Relaxed point defects in OsRu3Zn4Ni24 (Pm-3m)

Each is one defect in a periodic cell, named by the atoms that it adds and removes. Nearby atoms may have rearranged, and its site needn't be the most stable one. Unless it was free, the lattice is the bulk crystal's, which may come from another functional.

One interstitial H atom (HNi48Os2Ru6Zn8, net moment 37.3 μB), relaxed in r2SCAN with the lattice free:
65
Lattice="-7.1243 -7.1243 -0.0013 0 7.123 -7.123 7.123 -7.123 0" pbc="T T T"
Ni -0.039 -5.359 -5.362
H 1.774 -5.351 -5.354
Ni -1.791 -3.569 -5.353
Ni 1.775 -3.536 -5.353
Ni -3.566 -1.793 -5.353
Ni -0.01 -1.785 -5.358
Ni 3.557 -1.789 -5.355
Ni -5.357 -0.041 -5.362
Ni -1.782 -0.012 -5.358
Ni 1.77 -0.009 -5.359
Ni 5.339 -0.012 -5.361
Ni -3.534 1.773 -5.353
Ni -0.007 1.767 -5.359
Ni 3.555 1.772 -5.354
Ni -1.787 3.555 -5.355
Ni 1.775 3.552 -5.354
Ni -0.01 5.337 -5.361
Zn -0.01 -7.135 -3.572
Ni -1.791 -5.35 -3.572
Zn -3.571 -3.573 -3.576
Ru -0.016 -3.562 -3.565
Zn 3.558 -3.568 -3.571
Ni -5.348 -1.793 -3.572
Ni -1.79 -1.793 -3.576
Ni 1.774 -1.789 -3.571
Ni 5.335 -1.79 -3.572
Ru -3.56 -0.019 -3.565
Zn -0.007 -0.01 -3.574
Ru 3.556 -0.009 -3.573
Ni -1.787 1.771 -3.571
Ni 1.775 1.772 -3.574
Ru -0.007 3.553 -3.573
Ni 1.775 -5.35 -3.539
Ni -0.009 -8.909 -1.789
Ni -1.784 -7.134 -1.789
Ni 1.77 -7.135 -1.787
Ni -3.566 -5.35 -1.796
Ni -0.01 -5.355 -1.787
Ni 3.557 -5.352 -1.792
Ni -5.348 -3.569 -1.796
Ni -1.79 -3.573 -1.796
Ni 1.774 -3.568 -1.792
Ni 5.335 -3.569 -1.793
Ni -3.571 -1.793 -1.796
Ni -0.006 -1.786 -1.789
Ni 3.556 -1.79 -1.793
Ni -1.783 -0.008 -1.789
Ni 1.767 -0.012 -1.789
Ni -0.01 1.765 -1.789
Zn -0.01 -10.692 -0.015
Ni -1.784 -8.909 -0.014
Ni 1.77 -8.908 -0.015
Zn -3.567 -7.135 -0.015
Os -0.008 -7.133 -0.013
Zn 3.554 -7.133 -0.012
Ni -5.357 -5.359 -0.044
Ni -1.782 -5.355 -0.015
Ni 1.77 -5.356 -0.012
Ni 5.339 -5.358 -0.015
Ru -3.56 -3.562 -0.021
Zn -0.007 -3.571 -0.012
Ru 3.556 -3.57 -0.012
Ni -1.783 -1.786 -0.011
Ni 1.767 -1.786 -0.015
Os -0.016 -0.019 -0.022
